Relaxed surfaces of Sc (P63/mmc)

Miller indices refer to the conventional cell with roughly a = 3.3 Å, c = 5.2 Å. A slab's termination, or an adsorbate's site, needn't be the most stable one. Unless it was free, the lattice is the bulk crystal's, which may come from another functional.

A (0001) slab with H added as an adsorbate (HSc16, net moment 8.6 μB), relaxed in RPBE with the first 8 atoms held:
17
Lattice="6.6822 0 0 -3.3411 5.7869 0 0 0 22.8729" pbc="T T F"
Sc 0 1.929 6.295
Sc 3.341 1.929 6.295
Sc -1.671 4.822 6.295
Sc 1.671 4.822 6.295
Sc 1.671 0.964 8.843
Sc 5.012 0.964 8.843
Sc 0 3.858 8.843
Sc 3.341 3.858 8.843
Sc 0 1.91 11.522
Sc 3.341 1.929 11.548
Sc -1.687 4.832 11.522
Sc 1.687 4.832 11.522
Sc 0 3.858 13.97
Sc 1.596 0.921 14.13
Sc 5.086 0.921 14.13
Sc 3.341 3.944 14.13
H 0 0 15.159

A (0001) slab with H added as an adsorbate (HSc16, net moment 8.6 μB), relaxed in RPBE with the first 8 atoms held:
17
Lattice="6.6822 0 0 -3.3411 5.7869 0 0 0 22.8729" pbc="T T F"
Sc 0 1.929 6.295
Sc 3.341 1.929 6.295
Sc -1.671 4.822 6.295
Sc 1.671 4.822 6.295
Sc 1.671 0.964 8.843
Sc 5.012 0.964 8.843
Sc 0 3.858 8.843
Sc 3.341 3.858 8.843
Sc -0.001 1.928 11.542
Sc 3.341 1.929 11.542
Sc -1.671 4.822 11.469
Sc 1.671 4.823 11.542
Sc 5.012 0.964 14.046
Sc 1.67 0.882 14.118
Sc -0.072 3.899 14.118
Sc 3.413 3.899 14.119
H -1.67 4.823 15.143
